Relaxed structures from a DFT study of Ni substituting for Al at the asymmetric 35.4° grain boundary (1 -4 1)/(-11 -4 5) (Σ27) in CsCl-type NiAl

They can include metastable forms and reference structures, such as a clean host or a free molecule. Learned potentials proposed many of the starting structures, and made any amorphous part.

A form of the boundary (Al131Ni147), relaxed in r2SCAN:
278
Lattice="9.498 0 0.0057 -4.3173 10.99 -0.0111 -0.1314 4.7385 31.6994" pbc="T T T"
Al 0.844 1.84 0.014
Ni 5.587 1.844 0.025
Ni -2.159 5.495 0
Al 2.59 5.495 0
Ni -2.986 8.108 0.644
Ni 3.03 0.833 0.695
Al 7.761 0.81 0.674
Al -0.011 4.481 0.689
Ni 4.731 4.476 0.693
Al 1.746 8.136 0.653
Ni 2.149 3.478 1.345
Al -0.834 7.098 1.333
Ni 3.896 7.113 1.338
Ni -3.871 10.789 1.345
Al 6.879 3.473 1.378
Al 0.864 10.78 1.35
Ni 1.309 6.101 2.027
Al 6.051 6.086 2.017
Al -1.705 9.768 2.005
Ni -0.485 2.471 2.082
Al 4.31 2.455 2.106
Ni 3.024 9.758 2.052
Ni 6.462 1.425 2.646
Al 5.237 8.734 2.633
Al 1.724 1.455 2.683
Ni -1.311 5.041 2.743
Al 3.437 5.083 2.719
Ni 0.482 8.732 2.674
Ni -2.095 7.671 3.323
Al 0.856 4.099 3.373
Ni 5.584 4.12 3.409
Al 2.601 7.699 3.367
Ni -0.442 11.403 3.389
Al 4.296 11.403 3.356
Ni 4.741 6.689 4.014
Ni -3.036 10.456 3.999
Ni 2.944 3.098 4.092
Al 0.027 6.679 4.073
Al 1.774 10.497 4.113
Al 7.633 2.92 4.234
Ni 0.425 2.084 4.63
Al -0.828 9.321 4.612
Ni 3.986 9.261 4.578
Ni 5.156 2.082 4.693
Ni 2.166 5.675 4.817
Al 6.89 5.685 4.759
Ni -0.492 4.619 5.343
Ni 1.336 8.338 5.338
Al 6.101 8.299 5.26
Al 2.596 1.152 5.448
Al 4.319 4.62 5.469
Ni -1.288 7.309 6.016
Ni 0.3 10.997 5.968
Al 4.99 11.183 6.009
Al 3.515 7.312 6.118
Al 1.52 3.595 6.154
Ni 6.37 3.764 6.169
Ni -2.222 10.024 6.361
Ni 2.758 10.173 6.354
Al 6.554 1.47 6.521
Al 0.905 6.393 6.858
Ni 5.85 6.471 6.874
Ni 4.07 2.566 7.031
Ni 8.882 2.522 7.127
Ni 4.937 9.025 7.157
Ni 2.905 5.029 7.334
Al 0.022 8.952 7.282
Al 7.861 4.955 7.436
Ni -3.417 11.201 8.128
Al -1.025 11.387 8.108
Ni 1.354 10.948 8.175
Al 5.127 4.635 8.32
Al 2.649 8.908 8.264
Ni -2.232 8.974 8.374
Ni 0.508 4.679 8.487
Ni 3.912 6.916 8.495
Ni -0.942 6.952 8.465
Al 1.662 2.532 8.629
Ni 6.427 2.591 8.679
Al 3.668 11.506 8.68
Al 6.075 7.235 9.343
Ni 1.314 7.273 9.342
Ni 4.82 9.404 9.481
Ni -0.097 9.511 9.533
Ni 3.841 3.047 9.707
Al 8.591 3.087 9.671
Ni 7.236 5.137 9.743
Al 2.57 5.215 9.676
Al 0.769 11.964 10.164
Ni -3.983 12.025 10.279
Al -2.52 10.023 10.403
Ni 2.223 9.976 10.39
Al 3.407 7.798 10.643
Al -0.084 5.737 10.655
Ni 4.722 5.664 10.744
Ni -1.435 7.82 10.69
Al 5.95 3.536 10.931
Ni 1.221 3.571 10.913
Ni 3.002 12.487 11.115
Al -1.772 12.521 11.203
Al 0.796 8.334 11.607
Al 4.291 10.404 11.56
Ni 5.582 8.28 11.736
Ni -0.492 10.485 11.713
Ni 2.063 6.175 11.895
Al 6.836 6.163 11.921
Ni 8.138 4.054 12.034
Al 3.383 4.057 12.054
Al -0.07 2.001 12.376
Ni 4.692 1.972 12.367
Al 1.719 10.893 12.62
Ni -3.051 10.914 12.658
Ni 2.964 8.78 12.83
Al -1.78 8.781 12.877
Al 4.248 6.642 13.024
Ni -0.485 6.672 12.986
Ni 5.52 4.515 13.187
Al 0.778 4.555 13.187
Al 6.857 2.446 13.427
Ni 2.085 2.487 13.464
Al -0.919 11.393 13.825
Ni 3.861 11.363 13.765
Al 5.132 9.249 13.982
Ni 0.402 9.278 13.96
Al 1.661 7.151 14.142
Ni 6.399 7.136 14.162
Ni 2.928 5.022 14.336
Al 7.696 5.027 14.321
Al 4.247 2.933 14.603
Ni 8.988 2.941 14.568
Al -3.501 11.841 14.887
Ni 1.277 11.84 14.862
Ni -2.213 9.738 15.119
Al 2.558 9.728 15.101
Al -0.917 7.623 15.274
Ni 3.826 7.604 15.296
Ni 0.348 5.507 15.436
Al 5.101 5.488 15.471
Al 1.648 3.405 15.714
Ni 6.426 3.391 15.667
Ni -1.377 12.337 16.027
Al 3.401 12.323 15.98
Al -0.052 10.24 16.223
Ni 4.701 10.221 16.258
Ni 1.223 8.124 16.398
Al 5.966 8.106 16.42
Al 2.491 6.001 16.593
Ni 7.263 5.991 16.575
Ni 3.772 3.888 16.832
Al 8.551 3.888 16.807
Ni -3.939 12.787 17.126
Al 0.803 12.796 17.091
Al -2.646 10.701 17.373
Ni 2.121 10.707 17.358
Ni -1.349 8.593 17.532
Al 3.389 8.577 17.552
Al -0.082 6.479 17.712
Ni 4.647 6.45 17.734
Al 5.968 4.336 17.869
Ni 1.189 4.366 17.929
Ni 2.964 13.241 18.23
Al -1.808 13.282 18.267
Ni -0.471 11.213 18.507
Al 4.271 11.173 18.507
Al 0.801 9.086 18.67
Ni 5.534 9.057 18.708
Al 6.829 6.948 18.817
Ni 2.086 6.948 18.864
Ni 8.101 4.814 19.036
Al 3.33 4.836 19.074
Al 5.12 13.727 19.318
Ni 0.357 13.756 19.327
Al 1.667 11.671 19.64
Ni -3.089 11.674 19.66
Al -1.786 9.565 19.773
Ni 2.986 9.554 19.799
Ni 5.541 5.243 19.981
Ni -0.533 7.448 19.958
Al 0.758 5.324 20.134
Al 4.254 7.395 20.087
Al 6.821 3.208 20.491
Ni 2.048 3.241 20.579
Al -0.901 12.192 20.763
Ni 3.828 12.158 20.781
Ni 0.327 10.065 20.95
Ni 6.484 7.908 21.004
Al 5.134 9.991 21.039
Al 1.642 7.93 21.051
Al 7.57 5.705 21.291
Ni 2.826 5.753 21.304
Ni 9.032 3.704 21.415
Al 4.28 3.764 21.53
Al 2.479 10.514 22.018
Ni -2.186 10.591 21.951
Al -3.542 12.642 22.023
Ni 1.208 12.682 21.987
Ni 5.147 6.217 22.161
Ni 0.229 6.325 22.213
Al -1.026 8.494 22.351
Ni 3.735 8.455 22.352
Al 1.381 4.223 23.014
Ni -1.377 13.138 23.015
Al 3.387 13.197 23.065
Ni 1.137 8.812 23.199
Ni 5.991 8.777 23.229
Ni 4.541 11.05 23.207
Ni 7.281 6.755 23.32
Al 2.401 6.82 23.43
Al -0.077 11.094 23.374
Ni 3.695 4.78 23.519
Al 6.074 4.342 23.586
Ni 8.466 4.527 23.566
Al -2.812 10.773 24.258
Al 5.027 6.777 24.412
Ni 2.144 10.7 24.36
Ni 0.113 6.704 24.537
Ni -3.832 13.206 24.567
Ni 0.98 13.163 24.663
Ni -0.801 9.257 24.82
Al 4.145 9.335 24.836
Al -1.505 14.259 25.173
Ni 2.291 5.555 25.34
Ni 7.272 5.704 25.333
Ni -1.32 11.965 25.525
Al 3.53 12.133 25.54
Al 1.534 8.417 25.576
Al 0.06 4.545 25.685
Ni 4.749 4.732 25.726
Ni 6.337 8.42 25.678
Al 0.731 11.109 26.225
Al 2.453 14.576 26.246
Al -1.052 7.43 26.434
Ni 3.713 7.39 26.356
Ni 5.541 11.11 26.351
Al -1.841 10.043 26.935
Ni 2.884 10.053 26.877
Ni -0.107 13.647 27.001
Al 5.877 6.407 27.082
Ni 1.063 6.467 27.116
Ni 4.624 13.645 27.064
Al -2.584 12.809 27.46
Al 3.275 5.231 27.581
Al 5.022 9.05 27.621
Ni 2.106 12.63 27.602
Ni 8.085 5.272 27.695
Ni 0.309 9.04 27.68
Al 0.754 4.326 28.338
Ni 5.491 4.326 28.305
Al 2.449 8.03 28.327
Ni -0.535 11.608 28.285
Al 4.193 11.63 28.321
Ni 7.144 8.058 28.371
Ni 4.567 6.997 29.02
Al 1.613 10.645 28.975
Ni 6.36 10.688 28.951
Ni -1.413 14.304 29.048
Al 3.326 14.274 29.011
Al -0.188 6.995 29.061
Ni 2.026 5.971 29.642
Al 0.739 13.274 29.588
Ni 5.535 13.257 29.612
Al 6.755 5.961 29.689
Al -1.002 9.643 29.677
Ni 3.74 9.627 29.667
Al 4.185 4.948 30.344
Ni 8.921 4.94 30.349
Al -1.829 12.255 30.316
Ni 2.901 12.251 30.349
Ni 1.153 8.616 30.356
Al 5.883 8.63 30.36
Al 3.303 7.592 31.041
Al 5.06 11.247 31.005
Ni 0.318 11.253 31.001
Al -2.712 14.918 31.02
Ni 2.02 14.895 30.999
Ni 8.035 7.621 31.05
Ni -0.538 13.884 31.669
Al 4.205 13.889 31.68

A form of the boundary (Al131Ni147), relaxed in r2SCAN:
278
Lattice="9.498 0 -0.0056 -4.3173 10.99 -0.0068 -0.2517 4.7229 31.6802" pbc="T T T"
Ni 5.584 1.816 0.043
Al 4.307 9.154 0.02
Al 0.02 4.504 0.633
Ni -3.01 8.131 0.645
Ni 3.036 0.812 0.668
Al 7.755 0.815 0.683
Ni 4.709 4.432 0.71
Al 1.736 8.153 0.657
Ni 2.152 3.444 1.333
Al 6.898 3.475 1.334
Al -0.82 7.153 1.297
Ni -3.863 10.776 1.304
Ni 3.869 7.085 1.355
Al 0.861 10.789 1.379
Ni -0.411 2.479 1.982
Ni 1.303 6.111 2.025
Al 6.034 6.075 2.002
Al -1.705 9.758 1.999
Al 4.293 2.396 2.123
Ni 3.007 9.755 2.064
Ni -1.252 5.151 2.626
Al 1.712 1.414 2.693
Ni 6.495 1.482 2.707
Al 3.419 5.036 2.718
Al 5.207 8.719 2.652
Ni 0.491 8.763 2.722
Ni -2.106 7.677 3.304
Al 4.352 11.389 3.297
Al 0.862 4.1 3.37
Ni 5.577 4.052 3.365
Al 2.612 7.698 3.365
Ni -0.507 11.344 3.445
Al 7.782 3.194 3.964
Ni 4.724 6.618 4.018
Ni -3.025 10.37 4.038
Ni 2.903 3.014 4.124
Al 0.036 6.708 4.083
Al 1.745 10.522 4.131
Ni 3.953 9.309 4.612
Ni 5.085 2.025 4.738
Ni 0.406 2.092 4.66
Al 6.903 5.661 4.674
Al -0.872 9.257 4.672
Ni 2.17 5.663 4.783
Ni 7.502 1.304 5.143
Al 6.056 8.246 5.268
Ni 1.41 8.381 5.338
Al 4.343 4.512 5.435
Ni -0.45 4.692 5.424
Al 2.504 1.044 5.53
Ni 6.508 3.654 6.015
Ni 0.198 10.895 6.022
Al 5.064 11.128 6.026
Ni -1.373 7.219 6.06
Al 3.513 7.294 6.097
Al 1.564 3.605 6.188
Ni 2.686 10.259 6.429
Ni -2.186 9.752 6.621
Ni 5.697 6.251 6.693
Al 0.909 6.383 6.802
Al 6.02 1.515 6.891
Ni 8.748 2.513 7.113
Ni 3.79 2.638 7.068
Ni 4.826 9.041 7.098
Ni 2.982 5.21 7.27
Al 0.032 8.842 7.277
Al 7.783 4.911 7.498
Al -1.048 11.38 8.149
Al 2.696 8.809 8.229
Ni -3.437 11.101 8.166
Ni 0.562 4.595 8.346
Al 5.043 4.616 8.345
Ni 1.248 10.694 8.282
Al 6.55 7.929 8.435
Ni -0.821 6.898 8.479
Al 1.572 2.426 8.624
Ni 4.189 6.978 8.595
Al 3.574 11.511 8.686
Ni 6.436 2.741 8.788
Ni 1.357 7.269 9.347
Ni -0.362 9.352 9.497
Ni 4.75 9.396 9.478
Al 2.557 5.213 9.614
Ni 3.768 3.013 9.73
Al 8.553 3.175 9.678
Ni 6.964 5.457 9.683
Al 0.763 12.001 10.136
Al -2.595 9.98 10.317
Ni -4.076 12.006 10.258
Ni 2.068 9.889 10.404
Al -0.165 5.715 10.573
Ni -1.662 7.708 10.636
Al 3.348 7.796 10.656
Ni 4.62 5.689 10.81
Ni 1.169 3.568 10.864
Al 5.897 3.62 10.948
Ni 2.944 12.534 11.111
Al -1.847 12.494 11.186
Al 4.176 10.408 11.532
Al 0.652 8.266 11.555
Ni -0.533 10.474 11.624
Ni 5.486 8.295 11.724
Ni 1.991 6.151 11.846
Al 3.306 4.05 12.042
Ni 8.087 4.093 12.026
Al 6.717 6.157 11.975
Ni 4.626 1.981 12.325
Al -0.136 2.008 12.355
Ni -3.127 10.887 12.605
Al 1.637 10.901 12.595
Al -1.854 8.762 12.818
Ni 2.858 8.783 12.81
Ni -0.559 6.625 12.958
Al 4.156 6.653 13.034
Al 0.717 4.539 13.165
Ni 5.426 4.517 13.215
Al 6.784 2.464 13.416
Ni 2.015 2.467 13.451
Ni 3.77 11.375 13.737
Al -0.989 11.367 13.761
Ni 0.323 9.245 13.896
Al 5.041 9.253 13.951
Al 1.58 7.128 14.111
Ni 6.305 7.152 14.175
Ni 2.854 5.013 14.321
Al 7.618 5.024 14.329
Al 4.167 2.918 14.584
Ni 8.921 2.929 14.57
Al -3.576 11.82 14.846
Ni 1.193 11.841 14.832
Ni -2.287 9.713 15.073
Al 2.469 9.726 15.071
Al -0.988 7.599 15.234
Ni 3.736 7.612 15.285
Ni 0.283 5.484 15.422
Al 5.016 5.495 15.483
Al 1.58 3.388 15.696
Ni 6.336 3.4 15.667
Ni -1.407 12.313 16.001
Al 3.349 12.325 15.972
Al -0.087 10.218 16.185
Ni 4.646 10.229 16.246
Ni 1.193 8.101 16.383
Al 5.917 8.114 16.434
Al 2.46 5.987 16.597
Ni 7.216 6 16.595
Ni 3.736 3.871 16.836
Al 8.505 3.893 16.822
Ni -3.992 12.783 17.098
Al 0.762 12.795 17.084
Al -2.689 10.689 17.339
Ni 2.075 10.7 17.347
Ni -1.376 8.561 17.493
Al 3.349 8.585 17.557
Al -0.113 6.46 17.717
Ni 4.606 6.468 17.772
Ni 1.159 4.338 17.931
Al 5.918 4.346 17.906
Ni 2.914 13.246 18.217
Al -1.855 13.249 18.252
Ni -0.497 11.195 18.453
Al 4.212 11.174 18.503
Al 0.773 9.06 18.634
Ni 5.488 9.088 18.71
Al 6.783 6.951 18.85
Ni 2.071 6.93 18.858
Al 3.292 4.812 19.073
Ni 8.056 4.825 19.063
Ni 0.303 13.732 19.343
Al 5.065 13.705 19.313
Ni -3.158 11.62 19.642
Al 1.623 11.663 19.626
Al -1.788 9.556 19.693
Ni 2.938 9.562 19.822
Ni -0.557 7.418 19.944
Ni 5.462 5.238 20.044
Al 0.753 5.305 20.136
Al 4.277 7.447 20.113
Al 6.776 3.219 20.482
Ni 1.985 3.179 20.557
Al -0.969 12.093 20.72
Ni 3.76 12.145 20.804
Ni 0.309 10.024 20.858
Al 1.581 7.917 21.012
Ni 6.591 8.005 21.031
Al 5.094 9.998 21.095
Ni 2.861 5.824 21.264
Ni 9.005 3.707 21.41
Al 7.524 5.733 21.351
Al 4.166 3.712 21.532
Ni 1.161 12.7 21.937
Ni -2.035 10.256 21.984
Al -3.624 12.538 21.99
Al 2.372 10.5 22.054
Ni 0.179 6.317 22.19
Ni 5.291 6.361 22.171
Ni 3.572 8.444 22.32
Ni -1.507 12.972 22.88
Al 1.355 4.202 22.982
Al 3.357 13.287 23.044
Ni 0.74 8.735 23.073
Al -1.621 7.784 23.233
Ni 5.75 8.815 23.189
Al -0.114 11.097 23.323
Ni 4.367 11.118 23.322
Ni 3.681 5.018 23.386
Al 2.233 6.903 23.438
Al 5.977 4.333 23.519
Ni 8.366 4.612 23.502
Al -2.854 10.802 24.17
Al 4.897 6.87 24.391
Ni 1.947 10.503 24.398
Ni 0.103 6.672 24.57
Ni 1.139 13.075 24.6
Ni -3.819 13.2 24.555
Al -1.091 14.198 24.777
Al 4.02 9.33 24.866
Ni 7.115 5.961 25.046
Ni -0.768 9.462 24.975
Ni 2.243 5.454 25.239
Al 3.365 12.108 25.48
Al -0.135 4.585 25.642
Ni 4.731 4.818 25.646
Al 1.416 8.419 25.57
Ni 6.302 8.494 25.608
Ni -1.579 12.059 25.653
Al 2.425 14.669 26.138
Ni 5.379 11.021 26.244
Al 0.586 11.201 26.233
Ni 3.519 7.332 26.33
Al -1.127 7.467 26.4
Ni -2.573 14.409 26.525
Ni 2.759 10.05 26.885
Ni -0.156 13.688 26.93
Al 5.801 6.456 26.996
Al -1.974 10.052 26.994
Ni 4.523 13.621 27.008
Ni 0.976 6.404 27.056
Al 3.184 5.191 27.537
Ni 2.026 12.698 27.544
Ni 7.954 5.343 27.63
Al 4.893 9.005 27.585
Ni 0.205 9.095 27.65
Al -2.853 12.519 27.704
Ni 5.436 4.369 28.223
Al 2.317 8.015 28.303
Al 4.067 11.612 28.298
Ni -0.648 11.661 28.303
Al 0.577 4.324 28.371
Ni 7.035 8.036 28.364
Ni 4.438 6.95 28.945
Al 1.51 10.677 28.95
Al -0.278 6.994 29.016
Ni 6.181 10.562 29.042
Ni -1.566 14.231 28.961
Al 3.216 14.299 28.975
Al 0.636 13.317 29.544
Ni 1.922 5.957 29.604
Ni 3.626 9.602 29.643
Al 6.634 5.955 29.668
Al -1.105 9.637 29.665
Ni 5.34 13.234 29.686
Al 4.067 4.924 30.289
Ni 1.06 8.628 30.313
Al -1.969 12.238 30.334
Ni 2.777 12.269 30.335
Ni 8.792 4.937 30.364
Al 5.749 8.56 30.37
Al 3.193 7.56 31.011
Ni 7.939 7.582 31.022
Al 4.909 11.209 31.035
Ni 0.22 11.281 30.958
Al -2.826 14.898 30.985
Ni 1.893 14.901 31
Al 0.622 6.559 31.647
Ni -0.655 13.897 31.625
Ni -2.41 10.218 31.673
Al 2.339 10.218 31.668
